Trigonal ZrSi2O6 from first principles

ZrSi2O6 was built from ZrGe2O6 (P-31m; itself a constructed crystal) by replacing Ge by Si.

Method
We optimised the atoms and lattice with plane-wave r2SCAN in our DFT code, keeping the symmetry. We then ran the hybrid HSE06 (VASP) on the result. For comparison we relaxed it with PBEsol (our DFT code).

Computing times, on virtual CPUs of a shared AMD EPYC server
Method | k-points | One run
r2SCAN (our DFT code) | 7×7×6 | 23 s on 1 CPU
PBEsol (our DFT code) | 7×7×6 | 14 s on 1 CPU
mBJ (VASP) | 7×7×6 | not given
OFR2 (VASP) | 7×7×6 | not given
revPBE0 (VASP) | 4×4×3 | not given
HSE06 (VASP) | 4×4×3 | not given
HSE06+BSE (VASP) | 7×7×6 | not given
One run is the wall time to compute the 9-atom cell from scratch, at fixed geometry with those k-points, plus any analysis of its bands, orbitals and charges, which differs between methods. The time of a method with +BSE in its name includes its semilocal bands and screening, but not the run whose gap it borrows.

For the thermal conductivity, force constants were fitted to randomly displaced supercells, with k-meshes of their own, for the phonons' Boltzmann equation with three-phonon, four-phonon and isotope scattering. The crystal is perfect, ordered and at its 0 K volume, and conduction and scattering by electrons are left out. With r2SCAN or PBEsol, half of about 90 measured crystals came within a fifth and nine in ten within a factor of 2, not counting the softest and most anharmonic, for which no value is given. A learned potential lacks long-range dipole forces, and is typically 10 to 25% from DFT.

Structure
Trigonal, P-31m (No. 162), with a = 4.642 Å, c = 4.547 Å
O 6k (0, 0.3625, 0.285)
Si 2d (1/3, 2/3, 1/2)
Zr 1a (0, 0, 0)

Zr has 6 O at 2.12 Å; Si has 6 O at 1.78 Å.

Stability
At 0 K, r2SCAN finds no imaginary vibration at the zone centre.

Properties
Property | Method and value
Band gap (eV) | r2SCAN gives 4.34, HSE06 gives 5.54, PBEsol gives 3.77
Formation energy (eV/atom) | r2SCAN gives −3.165, PBEsol gives −3.020
Volume per atom (Å³) | r2SCAN gives 9.43, PBEsol gives 9.43
Mean lattice thermal conductivity at 300 K (W/(m K)) | r2SCAN gives 21.1, PBEsol gives 19.1
Mean static permittivity | PBEsol gives 20.0
Bulk modulus (GPa) | PBEsol gives 257

In r2SCAN the gap is indirect; the valence edge is mainly O p; the conduction edge is mainly Zr d. Excitons were added by the Bethe-Salpeter equation (HSE06+BSE, in VASP), on PBEsol bands moved rigidly to the gap of HSE06. In tests, such excitons' binding energies lay up to 35% above those of published calculations. The ions are held still. In a polar crystal their screening weakens the real binding, at times severalfold if it is well under 1 eV. The equation's k-mesh and limited bands can put its refractive index 5% off, or 10% near the absorption edge. HSE06's gap is often 1 to 3 eV too narrow in a wide-gap crystal, and about 1 eV in a thin film, which puts the excitons too low by as much, and an index up to 15% too high. In HSE06+BSE, the lowest direct exciton's binding energy is 0.78 eV, the lowest bright exciton's energy is 5.18 eV and the mean refractive index at 589 nm is 2.03. The binding energy counts from the smallest direct gap, and that exciton is dark or weak.